Relaxed structures: Cd0.5Mg0.5S/Zn0.1875Mg0.8125S0.8125Te0.1875 on GaAs(001)

Each layer is strained to the substrate's lattice, and an alloy is one quasirandom cell.

Bulk Zn0.1875Mg0.8125S0.8125Te0.1875, strained in its (001) plane (13 Mg, 13 S, 3 Te and 3 Zn atoms), relaxed in r2SCAN+rVV10:
32
Lattice="7.9917 0 0 0 7.9917 0 0 0 11.6997" pbc="T T T"
Mg 3.822 7.99 0.484
Zn 0.136 0.011 0.615
Mg 3.982 4.025 0.74
Zn 0.042 4.019 0.771
S 1.97 4.028 2.106
S 6.047 4.049 2.083
S 1.976 7.948 2.081
Te 6.007 7.948 2.089
Mg 2.11 2.001 3.43
Mg 5.85 2.174 3.605
Mg 1.972 5.964 3.594
Mg 6.037 5.825 3.789
S 3.927 2.058 5.076
S 3.946 5.94 5.083
Te 0.041 2.038 5.174
S 0.068 5.857 5.174
Mg 3.829 0.002 6.433
Mg 3.995 3.997 6.609
Mg 0.168 7.764 6.649
Zn 0.029 4.087 6.748
S 1.978 4.034 8.046
Te 5.945 0.002 8.133
S 6.046 4.026 8.063
S 2.049 7.99 8.133
Mg 1.944 2.057 9.496
Mg 1.968 5.975 9.513
Mg 6.038 2.192 9.704
Mg 5.999 5.826 9.718
S 3.931 2.095 10.944
S 3.921 5.917 10.945
S 0.068 2.067 11.094
S 0.059 5.952 11.074

A superlattice of the two layers (12 Cd, 31 Mg, 43 S, 5 Te and 5 Zn atoms), relaxed in r2SCAN:
96
Lattice="7.9917 0 0 0 7.9917 0 0 0 35.2155" pbc="T T T"
Mg 3.965 4.013 0.626
Mg 3.998 7.982 0.575
Cd 7.956 7.853 0.794
Mg 0.013 4.188 0.858
S 2.05 4.03 2.132
S 5.927 4.099 2.119
S 2.109 7.96 2.133
S 5.848 7.912 2.184
Cd 2.02 1.995 3.639
Cd 5.958 2.027 3.599
Cd 2.065 5.996 3.724
Mg 5.935 5.986 3.665
S 7.974 2.002 5.132
S 7.919 6 5.078
S 4 2.056 5.22
S 4.084 5.925 5.223
Mg 4.009 3.99 6.682
Cd 7.964 4.02 6.67
Cd 4.021 7.988 6.681
Cd 7.971 7.979 6.663
S 2.055 4.065 8.119
S 5.923 3.989 8.183
S 1.995 7.935 8.193
S 6.002 7.988 8.255
Cd 2.037 2.027 9.633
Mg 5.976 2.012 9.606
Mg 2.026 5.975 9.63
Mg 5.969 5.969 9.611
S 7.925 2.06 11.04
S 7.986 5.914 10.973
S 4.084 1.996 11.142
S 4.008 5.993 11.073
Mg 4.052 4.014 12.516
Mg 7.961 4.006 12.479
Mg 4.028 7.972 12.52
Cd 7.966 7.963 12.463
S 1.991 3.983 13.809
S 2.039 0.001 13.921
S 6.03 4.06 13.964
S 5.962 7.926 14.015
Cd 1.967 2.043 15.417
Cd 1.956 5.937 15.398
Cd 6.039 2.008 15.474
Mg 6.055 5.981 15.471
S 4.04 5.95 16.819
S 3.976 2.035 16.944
S 7.982 5.961 17
S 0.039 2.019 17.068
Mg 3.816 7.94 18.159
Mg 4.031 4.046 18.311
Zn 0.119 7.969 18.282
Zn 0.014 4.01 18.383
S 1.991 4.038 19.664
S 6.042 4.045 19.723
S 1.966 7.924 19.73
Te 5.994 7.929 19.761
Mg 2.115 2.019 21.016
Mg 5.84 2.173 21.237
Mg 1.968 5.931 21.213
Mg 6.02 5.804 21.437
S 3.911 2.078 22.688
S 3.928 5.936 22.708
Te 0.053 2.053 22.768
S 0.066 5.848 22.786
Mg 3.826 0.016 24.022
Mg 3.984 4.007 24.234
Mg 0.164 7.775 24.225
Zn 0.026 4.084 24.366
Te 5.946 0.007 25.715
S 1.974 4.025 25.656
S 6.041 4.033 25.669
S 2.043 7.976 25.716
Mg 1.961 2.04 27.075
Mg 1.98 5.965 27.109
Mg 6.04 2.191 27.289
Mg 6.035 5.842 27.311
S 3.932 2.092 28.523
S 3.939 5.918 28.52
S 0.079 2.069 28.668
S 0.081 5.951 28.67
Mg 3.816 7.989 29.757
Zn 0.137 0.021 29.902
Mg 3.953 4.024 30.011
Zn 0.054 4.011 30.065
S 6.025 4.041 31.34
Te 5.994 7.958 31.348
S 1.976 4.025 31.429
S 1.985 7.957 31.354
Mg 2.132 1.974 32.739
Mg 5.825 2.176 32.868
Mg 1.986 6.005 32.885
Mg 6.012 5.825 33.023
S 3.949 2.023 34.389
Te 0.018 2.074 34.413
S 0.036 5.914 34.373
S 3.967 5.974 34.364
